Relaxed structures from a DFT study of these cases:
- Sr2ZrO4 (P42/ncm)
- Ruddlesden-Popper Sr2ZrO4; stress-free
- perovskite SrZrO3; stress-free
- rock-salt SrO; stress-free

They can include metastable forms, forms that only their symmetry keeps from distorting, and reference structures, such as a clean host or a free molecule. Many lattices were held, and may come from another functional. Learned potentials proposed many of the starting structures, and made any amorphous part.

A crystal, started in the Ruddlesden–Popper n = 1 structure (Sr2ZrO4), loosely relaxed in PBEsol with the lattice free:
{"group": "Pbca", "cell": {"a": 5.778, "b": 12.64, "c": 5.826}, "sites": [["O", "8c", 0.0201, 0.6632, 0.4363], ["O", "8c", 0.2133, 0.5206, 0.7859], ["Sr", "8c", 0.0272, 0.1501, 0.4873], ["Zr", "4a", 0, 0, 0]]}

A crystal, started in the Ruddlesden–Popper n = 1 structure (Sr2ZrO4), loosely relaxed in PBEsol with the lattice free:
{"group": "P2_1/c", "cell": {"a": 6.919, "b": 5.835, "c": 5.766, "beta": 113.77}, "sites": [["O", "4e", 0.0391, 0.7143, 0.8055], ["O", "4e", 0.3262, 0.0621, 0.1412], ["Sr", "4e", 0.2992, 0.0146, 0.668], ["Zr", "2a", 0, 0, 0]]}

A crystal, started in the Ruddlesden–Popper n = 1 structure (Sr2ZrO4), relaxed in PBEsol with the lattice free:
{"group": "P4_2/ncm", "origin": 2, "cell": {"a": 5.854, "c": 12.416}, "sites": [["O", "4a", 0.25, 0.75, 0], ["O", "4e", 0.25, 0.25, 0.4691], ["O", "8i", 0.0522, 0.0522, 0.1649], ["Sr", "8i", 0.0171, 0.0171, 0.6481], ["Zr", "4d", 0, 0, 0]]}

A crystal, started in the Ruddlesden–Popper n = 1 structure (Sr2ZrO4), relaxed in r2SCAN+rVV10 with the lattice free:
{"group": "P4_2/ncm", "origin": 2, "cell": {"a": 5.855, "c": 12.509}, "sites": [["O", "4a", 0.25, 0.75, 0], ["O", "4e", 0.25, 0.25, 0.4707], ["O", "8i", 0.049, 0.049, 0.1647], ["Sr", "8i", 0.0152, 0.0152, 0.6482], ["Zr", "4d", 0, 0, 0]]}

A crystal, started in the Ruddlesden–Popper n = 1 structure (Sr2ZrO4), relaxed in LDA with the lattice free:
{"group": "P4_2/ncm", "origin": 2, "cell": {"a": 5.807, "c": 12.28}, "sites": [["O", "4a", 0.25, 0.75, 0], ["O", "4e", 0.25, 0.25, 0.4681], ["O", "8i", 0.0538, 0.0538, 0.1654], ["Sr", "8i", 0.0169, 0.0169, 0.6479], ["Zr", "4d", 0, 0, 0]]}
